Relaxed crystal structures

ZrCo6Ga6 (Immm), relaxed in r2SCAN:
{"group": "Immm", "cell": {"a": 8.322, "b": 8.453, "c": 4.936}, "sites": [["Zr", "2a", 0, 0, 0], ["Co", "8k", 0.25, 0.25, 0.25], ["Co", "4f", 0.2614, 0.5, 0], ["Ga", "4e", 0.3401, 0, 0], ["Ga", "4g", 0, 0.3443, 0], ["Ga", "4h", 0, 0.1843, 0.5]]}

MgCo6B6 (Cmmm), relaxed in r2SCAN:
{"group": "Cmmm", "cell": {"a": 2.975, "b": 26.301, "c": 2.837}, "sites": [["Mg", "2a", 0, 0, 0], ["Co", "4j", 0, 0.4261, 0.5], ["Co", "4j", 0, 0.1514, 0.5], ["Co", "4i", 0, 0.2879, 0], ["B", "4i", 0, 0.0947, 0], ["B", "4i", 0, 0.3659, 0], ["B", "4j", 0, 0.2302, 0.5]]}

Co6AlB6 (Cmmm), relaxed in r2SCAN:
{"group": "Cmmm", "cell": {"a": 2.98, "b": 25.109, "c": 2.828}, "sites": [["Al", "2a", 0, 0, 0], ["Co", "4j", 0, 0.4349, 0.5], ["Co", "4j", 0, 0.1467, 0.5], ["Co", "4i", 0, 0.2897, 0], ["B", "4i", 0, 0.0885, 0], ["B", "4i", 0, 0.3717, 0], ["B", "4j", 0, 0.2291, 0.5]]}

Re6Co6Si (R-3m), relaxed in r2SCAN:
{"group": "R-3m", "cell": {"a": 4.655, "c": 25.071}, "sites": [["Si", "3a", 0, 0, 0], ["Co", "18h", 0.8348, 0.1652, 0.2574], ["Re", "6c", 0, 0, 0.1654], ["Re", "6c", 0, 0, 0.3487], ["Re", "6c", 0, 0, 0.4514]]}

Re6Co6Be (R-3m), relaxed in r2SCAN:
{"group": "R-3m", "cell": {"a": 4.623, "c": 25.582}, "sites": [["Be", "3a", 0, 0, 0], ["Co", "18h", 0.8329, 0.1671, 0.2594], ["Re", "6c", 0, 0, 0.167], ["Re", "6c", 0, 0, 0.3482], ["Re", "6c", 0, 0, 0.4514]]}

Re6Co6As (R-3m), relaxed in r2SCAN:
{"group": "R-3m", "cell": {"a": 4.708, "c": 25.247}, "sites": [["As", "3a", 0, 0, 0], ["Co", "18h", 0.8357, 0.1643, 0.2565], ["Re", "6c", 0, 0, 0.1671], ["Re", "6c", 0, 0, 0.3485], ["Re", "6c", 0, 0, 0.4523]]}

W6Co6Be (R-3m), relaxed in r2SCAN:
{"group": "R-3m", "cell": {"a": 4.715, "c": 25.027}, "sites": [["Be", "3a", 0, 0, 0], ["Co", "18h", 0.8332, 0.1668, 0.258], ["W", "6c", 0, 0, 0.1691], ["W", "6c", 0, 0, 0.3464], ["W", "6c", 0, 0, 0.4496]]}

W6Co6As (R-3m), relaxed in r2SCAN:
{"group": "R-3m", "cell": {"a": 4.753, "c": 25.338}, "sites": [["As", "3a", 0, 0, 0], ["Co", "18h", 0.8351, 0.1649, 0.256], ["W", "6c", 0, 0, 0.1678], ["W", "6c", 0, 0, 0.3479], ["W", "6c", 0, 0, 0.4507]]}
